Relaxed surfaces of Tl2Sn2S4Te (C2/c)

Miller indices refer to the conventional cell with roughly a = 11.2 Å, b = 7.8 Å, c = 12.0 Å, beta = 108.0°. A slab's termination, or an adsorbate's site, needn't be the most stable one. Unless it was free, the lattice is the bulk crystal's, which may come from another functional.

A (110) slab (16 S, 8 Sn, 4 Te and 8 Tl atoms), relaxed in r2SCAN+rVV10 with the first 12 atoms held:
36
Lattice="6.8348 0 0 2.6995 11.595 0 0 0 26.5645" pbc="T T F"
S 5.311 10.8 11.067
S 6.961 3.018 11.727
Sn 4.233 8.72 11.732
S 8.722 8.72 12.32
Te 5.481 6.3 12.399
Tl 1.971 5.407 13.074
Tl 2.031 1.111 13.49
Te 5.356 0.218 14.165
S 4.814 9.393 14.244
S 3.876 3.5 14.838
Sn 2.469 9.393 14.833
S 8.226 7.313 15.498
Tl 4.427 1.837 7.417
Te 0.945 1.188 7.809
S 7.172 10.465 7.807
S 6.373 4.489 8.512
Sn 4.991 10.483 8.677
S 3.859 8.396 9.12
Tl 7.532 7.623 9.412
S 2.808 5.299 9.507
Sn 1.464 3.277 9.73
Sn 4.955 4.311 10.457
S 3.682 2.213 10.618
Tl 8.488 11.487 10.589
S 7.156 4.305 15.946
Tl 5.049 6.626 15.975
Sn 5.882 2.207 16.107
Sn 2.538 3.24 16.835
S 1.194 1.219 17.058
Tl 6.005 10.49 17.153
S 2.843 9.717 17.444
Sn 8.545 7.63 17.888
S 4.464 2.028 18.053
Te 3.058 5.33 18.756
S 6.365 7.648 18.758
Tl 6.41 4.681 19.148

A (111) slab (16 S, 8 Sn, 4 Te and 8 Tl atoms), relaxed in r2SCAN+rVV10 with the first 11 atoms held:
36
Lattice="6.8348 0 0 -1.662 14.0921 0 0 0 24.8281" pbc="T T F"
Sn 3.99 1.169 10.793
S 4.459 13.907 11.326
S 5.301 3.129 11.403
Sn 0.598 1.774 11.936
S 2.926 8.39 12.376
S 2.599 0.092 12.453
Tl 3.144 5.096 12.551
S -0.497 5.968 12.569
Sn 0.581 8.126 12.902
Tl 2.842 11.691 13.18
Te -0.667 10.59 13.385
S 5.399 12.098 7.272
Tl -1.027 9.078 7.415
S 2.067 9.815 7.372
Sn 3.216 11.784 8.11
Te 3.563 0.163 8.169
Tl 0.2 0.861 8.185
Te 3.504 6.339 9.019
Tl -0.017 5.539 9.541
Sn 2.469 8.703 9.77
S 1.988 2.795 10.244
Tl -0.125 11.823 10.233
S 0.077 8.601 10.286
S 3.529 10.88 10.344
Te 1.146 2.701 14.566
Tl 4.506 1.787 14.751
Sn -0.183 5.147 14.838
S 4.953 13.328 15.216
S 0.948 7.207 15.392
Tl 4.036 7.838 15.361
S 4.473 4.779 15.622
Sn -0.005 11.709 15.997
S 2.037 10.176 16.132
Sn 3.476 12.046 16.639
S 1.532 13.522 16.821
S 5.321 10.948 17.792
